Relaxed crystal structures

SrSn2O5 (P42/mnm), relaxed in r2SCAN:
{"group": "P4_2/mnm", "cell": {"a": 4.781, "c": 10.993}, "sites": [["Sr", "2a", 0, 0, 0], ["Sn", "4e", 0, 0, 0.3125], ["O", "2b", 0, 0, 0.5], ["O", "8j", 0.2051, 0.2051, 0.1788]]}

SrSn2O5 (Cmmm), relaxed in r2SCAN:
{"group": "Cmmm", "cell": {"a": 4.096, "b": 12.977, "c": 3.994}, "sites": [["Sr", "2a", 0, 0, 0], ["Sn", "4j", 0, 0.3426, 0.5], ["O", "2c", 0.5, 0, 0.5], ["O", "4j", 0, 0.1786, 0.5], ["O", "4i", 0, 0.3649, 0]]}

SrSn2O5 (Cmcm), relaxed in r2SCAN:
{"group": "Cmcm", "cell": {"a": 3.171, "b": 11.135, "c": 12.426}, "sites": [["Sr", "4c", 0, 0.5617, 0.25], ["Sn", "8f", 0, 0.3101, 0.1009], ["O", "4c", 0, 0.2327, 0.25], ["O", "8f", 0, 0.3137, 0.567], ["O", "8f", 0, 0.0754, 0.6306]]}

SrSn2O5 (C2/c), relaxed in r2SCAN:
{"group": "C2/c", "cell": {"a": 7.041, "b": 9.637, "c": 7.525, "beta": 112.91}, "sites": [["Sr", "4e", 0, 0.1725, 0.25], ["Sn", "4b", 0.5, 0, 0.5], ["Sn", "4e", 0, 0.185, 0.75], ["O", "4e", 0.5, 0.0719, 0.75], ["O", "8f", 0.1925, 0.057, 0.9336], ["O", "8f", 0.3922, 0.2007, 0.4031]]}

SrSn2O5 (Pbam), relaxed in r2SCAN+rVV10:
{"group": "Pbam", "cell": {"a": 7.827, "b": 9.001, "c": 6.267}, "sites": [["Sr", "4g", 0.1316, 0.1651, 0], ["Sn", "4f", 0, 0.5, 0.2465], ["Sn", "4h", 0.3934, 0.3506, 0.5], ["O", "4e", 0, 0, 0.2913], ["O", "4g", 0.1607, 0.4429, 0], ["O", "4h", 0.1507, 0.4227, 0.5], ["O", "8i", 0.3896, 0.2066, 0.255]]}

SrSnGeO5 (Pbam), relaxed in r2SCAN:
{"group": "Pbam", "cell": {"a": 7.631, "b": 8.708, "c": 6.157}, "sites": [["Sr", "4g", 0.1291, 0.1653, 0], ["Sn", "4f", 0, 0.5, 0.2535], ["Ge", "4h", 0.3963, 0.359, 0.5], ["O", "4e", 0, 0, 0.3061], ["O", "4g", 0.1628, 0.4468, 0], ["O", "4h", 0.1695, 0.4267, 0.5], ["O", "8i", 0.3962, 0.2185, 0.2745]]}

SrSn2O5 (Pnma), relaxed in r2SCAN+rVV10:
{"group": "Pnma", "cell": {"a": 7.47, "b": 10.331, "c": 5.352}, "sites": [["Sr", "4c", 0.2472, 0.25, 0.2126], ["Sn", "8d", 0.0776, 0.5631, 0.2578], ["O", "4c", 0.3777, 0.25, 0.6441], ["O", "8d", 0.021, 0.1157, 0.4054], ["O", "8d", 0.1657, 0.0443, 0.9373]]}
